Relaxed surfaces of BaHfS3 (Pnma)

Miller indices refer to the conventional cell with roughly a = 7.0 Å, b = 9.9 Å, c = 7.0 Å. A slab's termination, or an adsorbate's site, needn't be the most stable one. Unless it was free, the lattice is the bulk crystal's, which may come from another functional.

A (010) slab (8 Ba, 8 Hf and 24 S atoms), relaxed in r2SCAN+rVV10 with the first 20 atoms held:
40
Lattice="6.9868 0 0 0 7.0276 0 0 0 33.4751" pbc="T T F"
Ba 3.438 0.287 12.862
S 3.912 3.491 12.862
Ba 0.056 3.801 12.862
S 6.569 7.005 12.862
S 1.497 2.01 15.033
S 1.997 5.524 15.033
Hf 0 0 15.343
Hf 3.493 3.514 15.343
S 4.99 1.504 15.652
S 5.49 5.017 15.652
S 0.418 0.023 17.823
Ba 6.931 3.226 17.823
S 3.075 3.537 17.823
Ba 3.549 6.74 17.823
S 4.99 1.504 19.995
S 5.49 5.017 19.995
Hf 0 0 20.304
Hf 3.493 3.514 20.304
S 1.497 2.01 20.613
S 1.997 5.524 20.613
S 0.261 0.056 7.828
S 3.232 3.57 7.828
Ba 0.095 3.365 8.223
Ba 3.398 6.879 8.223
S 5.054 1.581 10.158
S 5.426 5.095 10.158
Hf 6.979 0.002 10.296
Hf 3.501 3.516 10.296
S 1.554 1.966 10.651
S 1.94 5.48 10.651
S 6.562 0.006 22.793
S 3.918 3.52 22.793
Ba 3.399 0.204 23.012
Ba 0.094 3.718 23.012
Hf 6.9 0.087 25.144
S 1.621 1.922 25.146
Hf 3.58 3.601 25.144
S 1.872 5.435 25.146
S 5.045 1.608 25.619
S 5.435 5.122 25.619

A (001) slab (8 Ba, 8 Hf and 24 S atoms), relaxed in r2SCAN+rVV10:
40
Lattice="7.0276 0 0 0 9.9234 0 0 0 29.2738" pbc="T T F"
S 5.627 0.046 8.014
S 5.627 4.916 8.014
S 3.225 7.443 9.105
S 3.312 2.481 9.47
Ba 6.993 2.481 9.467
Hf 3.795 5.001 9.456
Ba 6.823 7.443 9.531
Hf 3.795 9.884 9.456
S 1.474 5.075 10.83
S 1.474 9.81 10.83
S 4.979 5.195 11.506
S 4.979 9.69 11.506
S 6.881 2.481 12.613
Ba 3.647 2.481 12.808
Ba 3.215 7.443 12.837
Hf 0.142 0.018 12.882
Hf 0.142 4.944 12.882
S 7.017 7.443 13.2
S 2.075 0.233 14.355
S 2.075 4.728 14.355
S 5.589 0.233 14.919
S 5.589 4.728 14.919
S 3.503 7.443 16.074
Hf 3.656 0.018 16.392
Hf 3.656 4.944 16.392
Ba 6.728 7.443 16.437
Ba 0.133 2.481 16.466
S 3.367 2.481 16.66
S 1.465 5.195 17.767
S 1.465 9.69 17.767
S 4.987 5.075 18.444
S 4.987 9.81 18.444
Ba 3.309 7.443 19.743
Ba 3.479 2.481 19.806
S 6.826 2.481 19.803
Hf 0.281 5.001 19.818
Hf 0.281 9.884 19.818
S 6.739 7.443 20.168
S 2.113 0.046 21.26
S 2.113 4.916 21.26

A (101) slab (12 Ba, 12 Hf and 36 S atoms), relaxed in r2SCAN+rVV10 with the first 20 atoms held:
60
Lattice="9.9234 0 0 0 9.9097 0 0 0 28.785" pbc="T T F"
Ba 7.443 2.649 12.934
Ba 7.443 7.525 12.855
S 5.271 5.238 13.096
S 9.614 5.238 13.096
S 0.309 9.482 13.098
S 4.652 9.482 13.098
Ba 2.481 2.162 13.26
Ba 2.481 7.196 13.339
S 5.271 2.394 15.219
S 9.614 2.394 15.219
S 2.481 4.59 15.262
S 7.443 9.512 15.294
Hf 0 4.868 15.574
Hf 4.962 4.868 15.574
Hf 0 9.823 15.574
Hf 4.962 9.823 15.574
S 2.481 0.224 15.855
S 7.443 5.147 15.887
S 0.309 7.342 15.93
S 4.652 7.342 15.93
S 5.198 0.138 8.063
S 9.687 0.138 8.063
S 0.252 4.713 8.085
S 4.71 4.713 8.085
Ba 7.443 7.603 8.391
Ba 7.443 2.359 8.483
Ba 2.481 7.13 8.536
Ba 2.481 2.441 8.587
S 7.443 4.785 10.381
S 5.131 7.383 10.377
S 9.754 7.383 10.377
S 2.481 9.695 10.356
Hf 0.009 4.89 10.54
Hf 4.952 4.89 10.54
Hf 0.015 9.857 10.52
Hf 4.947 9.857 10.52
S 7.443 0.145 10.871
S 0.177 2.42 10.918
S 4.784 2.42 10.918
S 2.481 5.071 10.927
S 5.283 0.248 18.068
S 9.602 0.248 18.068
Ba 7.443 2.593 18.124
S 0.326 4.501 18.052
S 4.635 4.501 18.052
Ba 7.443 7.479 18.166
Ba 2.481 7.245 18.393
Ba 2.481 2.228 18.515
Hf 0.042 4.808 20.386
Hf 4.92 4.808 20.386
S 7.443 4.813 20.36
S 5.082 7.344 20.361
S 9.803 7.344 20.361
Hf 5.035 9.852 20.415
Hf 9.85 9.852 20.415
S 2.481 9.67 20.478
S 7.443 0.001 20.936
S 0.14 2.391 20.893
S 4.821 2.391 20.893
S 2.481 5.06 20.853

A (121) slab (12 Ba, 12 Hf and 36 S atoms), relaxed in r2SCAN+rVV10 with the first 20 atoms held:
60
Lattice="9.9097 0 0 -0.0577 14.024 0 0 0 25.9211" pbc="T T F"
S 4.705 1.544 11.429
S 0.37 5.489 11.427
S 4.644 8.579 11.406
S 9.54 12.503 11.425
S 7.458 3.553 12.49
Ba 2.277 0.13 12.845
Ba 7.311 0.186 12.789
S 2.474 11.003 12.927
Hf 0.029 3.521 12.961
Hf 4.984 3.521 12.961
S 7.436 10.062 12.994
Hf 0 10.533 12.961
Hf 4.955 10.533 12.961
Ba 2.656 6.855 13.132
Ba 7.69 6.911 13.076
S 2.51 3.488 13.431
S 9.597 1.552 14.494
S 5.262 5.497 14.492
S 0.37 8.562 14.496
S 5.266 12.486 14.515
S 4.865 2.197 7.967
S 9.814 4.851 7.982
S 5.115 9.205 8.012
S 9.843 11.768 8.024
S 2.5 7.012 8.898
S 7.49 0.282 9.232
S 2.465 13.811 9.299
Hf 4.957 0.349 9.401
Ba 2.443 3.58 9.424
Ba 7.372 3.566 9.39
Hf 0.075 6.701 9.419
Hf 4.922 7.35 9.419
Hf 9.844 13.651 9.386
Ba 2.606 10.525 9.533
S 7.455 6.987 9.585
Ba 7.536 10.365 9.653
S 4.728 5.072 10.949
S 0.235 8.973 10.943
S 5.215 12.086 10.929
S 0.245 1.946 10.965
S 5.24 1.969 14.973
S 9.723 5.095 14.957
S 4.694 8.979 14.993
S 9.675 12.093 14.978
S 2.513 0.054 16.336
Ba 2.374 10.7 16.269
Ba 7.304 10.54 16.388
Hf 9.892 0.34 16.502
Ba 2.595 3.476 16.531
Ba 7.524 3.461 16.497
Hf 5.01 6.692 16.52
Hf 0.066 7.415 16.535
Hf 4.988 13.716 16.502
S 7.445 7.254 16.622
S 2.478 6.76 16.69
S 7.467 0.029 17.023
S 0.154 2.19 17.939
S 0.067 9.297 17.898
S 4.795 11.86 17.909
S 5.103 4.844 17.954

A (120) slab (12 Ba, 12 Hf and 36 S atoms), relaxed in r2SCAN+rVV10 with the first 22 atoms held:
60
Lattice="6.9868 0 0 0 17.2053 0 0 0 27.7467" pbc="T T F"
S 1.997 7.57 11.74
S 5.49 6.8 11.953
S 1.997 15.816 12.245
Ba 6.931 4.084 12.694
S 3.912 12.903 12.847
Hf 0 0.018 12.86
S 3.075 4.338 12.873
Hf 0 8.62 12.86
Ba 0.056 13.156 13.026
S 4.99 1.424 13.475
S 1.497 10.441 13.767
S 4.99 9.67 13.98
S 1.497 1.481 14.272
Ba 3.549 6.955 14.721
Hf 3.493 2.888 14.887
S 0.418 7.208 14.9
Hf 3.493 11.491 14.887
S 6.569 15.773 14.874
Ba 3.438 16.027 15.052
S 5.49 4.295 15.501
S 1.997 13.311 15.793
S 5.49 12.541 16.007
S 6.889 1.577 7.218
S 0.685 10.265 7.547
Ba 0.05 16.086 8.733
S 3.887 7.617 8.881
S 3.208 16.167 8.904
Hf 6.956 3.026 8.996
Ba 0.062 7.592 9.003
S 4.767 12.93 9.043
Hf 6.826 11.677 9.144
S 1.563 4.752 9.473
S 4.911 4.002 9.715
S 1.449 13.15 10.089
Hf 3.556 6.017 10.561
Hf 3.538 14.542 10.619
Ba 3.487 1.387 10.842
S 0.349 1.454 10.774
S 6.445 10.128 10.903
Ba 3.287 10.348 10.911
S 5.568 15.72 11.451
S 2.075 4.391 16.296
Ba 6.781 9.763 16.835
S 2.951 9.983 16.844
Ba 6.98 1.519 16.905
S 3.843 1.452 16.973
Hf 0.045 5.569 17.127
Hf 0.062 14.094 17.186
S 4.943 6.961 17.658
S 1.417 16.109 18.032
S 5.056 15.359 18.274
Hf 3.333 8.433 18.603
S 1.274 7.181 18.704
Ba 3.555 12.518 18.744
S 6.702 3.943 18.843
Hf 3.462 17.085 18.751
S 0.394 12.494 18.865
Ba 3.543 4.025 19.014
S 4.179 9.846 20.2
S 3.395 1.329 20.529
